Relaxed point defects in ZnBe4Se5 (P21)

Each is one defect in a periodic cell, named by the atoms that it adds and removes. Nearby atoms may have rearranged, and its site needn't be the most stable one. Unless it was free, the lattice is the bulk crystal's, which may come from another functional.

Li in place of one Be atom (Be71LiSe90Zn18, charge -1), relaxed in r2SCAN+rVV10:
180
Lattice="9.5979 -6.0968 9.2424 -9.6014 -6.0968 9.2485 -9.5979 -12.1937 -9.2424" pbc="T T T"
Se -8.566 -12.802 -7.41
Be -7.431 -12.217 -5.545
Se -7.41 -9.96 -5.403
Se -8.47 -13.059 -3.838
Be -8.504 -15.236 -3.684
Li -10.687 -12.185 -3.735
Be -4.25 -12.206 -3.731
Se -4.242 -9.941 -3.72
Be -4.256 -6.101 -3.727
Be -11.694 -15.237 -1.869
Be -5.276 -15.232 -1.9
Se -5.163 -13 -1.859
Zn -7.461 -12.188 -1.866
Be -5.292 -9.144 -1.903
Se -5.177 -6.903 -1.862
Se -13.855 -15.856 -1.824
Se -7.424 -15.858 -1.817
Se -7.441 -9.754 -1.829
Se -11.624 -13.061 -1.724
Se -10.604 -16.065 -0.118
Se -4.212 -16.052 -0.133
Se -4.215 -9.957 -0.134
Be -17.057 -18.285 0.004
Be -14.958 -15.234 0.02
Be -8.547 -15.232 0.016
Be -2.147 -15.242 0.025
Be -10.671 -12.21 0.028
Be -4.241 -12.192 -0.011
Be -8.561 -9.144 0.007
Be -2.154 -9.139 0.013
Be -4.249 -6.088 -0.011
Be -2.152 -3.041 0.005
Se -8.585 -13.004 0.141
Se -2.179 -13.006 0.138
Se -2.188 -6.909 0.134
Se -11.754 -18.898 1.834
Se -5.391 -18.9 1.803
Se -5.361 -12.802 1.832
Se 1.034 -12.802 1.838
Zn -5.346 -9.127 1.844
Zn 1.062 -9.125 1.843
Se -5.367 -6.703 1.827
Se 1.038 -6.706 1.825
Be -13.906 -18.286 1.904
Be -7.527 -18.283 1.899
Be -1.149 -18.309 1.896
Se -1.23 -16.054 1.876
Se -14.023 -16.05 1.874
Se -7.62 -16.047 1.873
Zn -11.741 -15.226 1.85
Zn -5.335 -15.227 1.858
Zn 1.049 -15.232 1.863
Se -11.765 -12.806 1.883
Be -7.52 -12.195 1.904
Be -1.117 -12.178 1.904
Se -7.626 -9.954 1.866
Se -1.222 -9.942 1.87
Be -1.118 -6.091 1.899
Se -1.222 -3.867 1.851
Zn 1.054 -3.028 1.854
Se -2.243 -19.149 3.599
Be -4.263 -18.313 3.647
Se -14.923 -19.087 3.714
Se -8.556 -19.088 3.727
Be -10.652 -18.287 3.688
Be -8.541 -15.253 3.741
Be -14.952 -15.25 3.74
Se -8.559 -12.991 3.732
Se -2.166 -12.951 3.715
Be -10.662 -12.193 3.711
Be -4.263 -12.182 3.682
Be 2.143 -12.179 3.684
Be -8.54 -9.153 3.735
Be -2.144 -9.135 3.737
Se -2.162 -6.878 3.721
Be -4.268 -6.096 3.682
Be 2.146 -6.096 3.675
Be -2.162 -3.052 3.707
Se -10.614 -16.052 3.837
Se -4.205 -16.06 3.831
Be -2.134 -15.213 3.753
Se -10.611 -9.953 3.833
Se -4.215 -9.947 3.829
Se 2.19 -9.945 3.828
Se -4.229 -3.872 3.825
Se 2.202 -3.873 3.817
Se -11.775 -19.101 5.421
Se -5.38 -19.101 5.416
Se -11.788 -13.009 5.439
Se -5.388 -13.005 5.417
Se 1.022 -12.962 5.42
Se -5.395 -6.909 5.414
Se 1.011 -6.895 5.411
Be -7.445 -18.302 5.515
Se -7.438 -16.038 5.527
Se -1.039 -15.889 5.524
Be -7.457 -12.203 5.514
Be -1.061 -12.184 5.512
Se -7.44 -9.94 5.524
Se -1.04 -9.923 5.521
Se 5.359 -9.936 5.521
Be -7.462 -6.101 5.513
Be -1.061 -6.072 5.51
Be 5.344 -6.101 5.504
Se -1.041 -3.824 5.522
Se 5.363 -3.843 5.521
Be -11.738 -21.337 5.566
Be -5.342 -21.334 5.561
Be -11.744 -15.246 5.569
Be -5.331 -15.249 5.562
Be 1.042 -15.2 5.561
Be -5.343 -9.14 5.562
Be 1.06 -9.128 5.561
Be -8.484 -21.339 7.346
Be -8.479 -15.243 7.344
Be -2.071 -15.198 7.325
Be -8.48 -9.142 7.342
Be -2.082 -9.125 7.337
Be 4.319 -9.136 7.339
Se -10.641 -21.944 7.419
Se -8.375 -19.103 7.382
Zn -10.654 -18.275 7.405
Zn -4.24 -18.289 7.415
Se -4.232 -15.853 7.414
Se -10.638 -15.85 7.421
Se -8.376 -13.004 7.384
Se -1.984 -12.96 7.392
Zn -10.654 -12.173 7.41
Zn -4.269 -12.165 7.4
Zn 2.143 -12.164 7.408
Se -10.636 -9.751 7.415
Se -4.24 -9.743 7.416
Se 2.163 -9.743 7.415
Se -8.377 -6.906 7.378
Se -1.982 -6.892 7.378
Se 4.421 -6.903 7.365
Zn -4.269 -6.078 7.397
Zn 2.141 -6.078 7.394
Se -7.423 -22.148 9.12
Se -7.412 -16.056 9.113
Se -1.022 -16.056 9.107
Se -7.416 -9.954 9.114
Se 5.382 -9.955 9.108
Se -1.014 -9.944 9.108
Be -7.452 -18.291 9.245
Be -5.346 -15.24 9.248
Be -7.448 -12.185 9.237
Be -1.049 -12.172 9.238
Be -1.046 -6.091 9.236
Be 5.35 -6.092 9.221
Be -5.355 -9.136 9.258
Be 1.048 -9.134 9.257
Se 7.411 -6.909 9.337
Se -5.401 -19.102 9.395
Se -5.389 -13.005 9.381
Se 1.01 -13.002 9.381
Se -5.392 -6.907 9.382
Se 1.01 -6.908 9.375
Se -4.42 -16.05 11.111
Zn -2.137 -15.222 11.087
Se -2.163 -12.797 11.075
Be -4.318 -12.19 11.148
Be 2.076 -12.188 11.147
Se -4.419 -9.955 11.108
Se 1.974 -9.953 11.109
Zn -2.143 -9.124 11.093
Zn 4.255 -9.123 11.091
Be -4.322 -18.291 11.161
Be -1.063 -12.19 12.923
Se -5.362 -19.081 12.981
Be -5.339 -15.247 12.975
Se -5.356 -12.989 12.966
Se 1.036 -12.988 12.966
Be -5.336 -9.151 12.977
Be 1.056 -9.153 12.977
Se -1.016 -9.954 13.072
Se -2.188 -13.006 14.651
Be -2.14 -15.241 14.804
Se 2.153 -9.939 14.766
Zn -1.058 -12.173 16.624
